Orthorhombic Zr2NiPt from first principles

Zr2NiPt was modelled from Zr2CoPt (Pmc21; itself a constructed crystal) by replacing Co by Ni.

The geometry is from r2SCAN (500 eV cutoff) under symmetry constraints. Values from the hybrid HSE06, PBEsol and the machine-learned potential MACE-MPA-0 follow a separate relaxation.

Computing times, on virtual CPUs of a shared AMD EPYC server
Method | k-points | One run
r2SCAN | 10×8×7 | 3 min on 1 CPU
PBEsol | 10×8×7 | 95 s on 1 CPU
HSE06 | 8×7×6 | 2.9 min on 16 CPUs
HSE03 | 8×7×6 | 3.3 min on 12 CPUs
MACE-MPA-0 | n/a | under 1 s on 1 CPU
One run is the wall time to compute the 8-atom cell from scratch, at fixed geometry with those k-points, plus any analysis of its bands, orbitals and charges, which differs between methods.

The properties listed below are for a state with no moment on Ni. HSE06 tends to make a metal's bands too wide and its moments too large, so a GGA is often nearer to measurement. The density of states is a broadened average over interpolated bands, and can be 20% or more from the value at the Fermi level itself.

The crystal is orthorhombic (Pmc21). Its primitive cell in POSCAR format:
Zr2NiPt
1.0
4.2264 0 0
0 5.3352 0
0 0 6.3706
Ni Zr Pt
2 4 2
Direct
0 0.4092 0.6285
0 0.5908 0.1285
0 0.1188 0.9967
0 0.8812 0.4967
0.5 0.3973 0.3538
0.5 0.6027 0.8538
0.5 0.1043 0.714
0.5 0.8957 0.214

Property | r2SCAN | HSE06 | PBEsol | MACE-MPA-0
Formation energy (eV/atom) | −0.816 | −0.839 | −0.773 | −0.746
Volume per atom (Å³) | 17.96 | 17.83 | 17.54 | 18.23
Bulk modulus (GPa) | 161 | n/a | 164 | 137
Density of states within 0.4 eV of E_F (states/eV per atom) | 0.77 | 0.57 | 0.83 | n/a
Shear modulus (GPa) | 42 | n/a | 41 | 40
Debye temperature from elasticity (K) | 261 | n/a | 259 | 255

It has no band gap in r2SCAN. It has none in HSE06 or HSE03 either. The force field EAM has no result, as it relaxes the crystal to another structure.

At 0 K, PBEsol finds no imaginary vibration at the zone centre, though MACE-MPA-0 finds it unstable, with imaginary vibration in a supercell of 64 atoms (down to 46i cm⁻¹).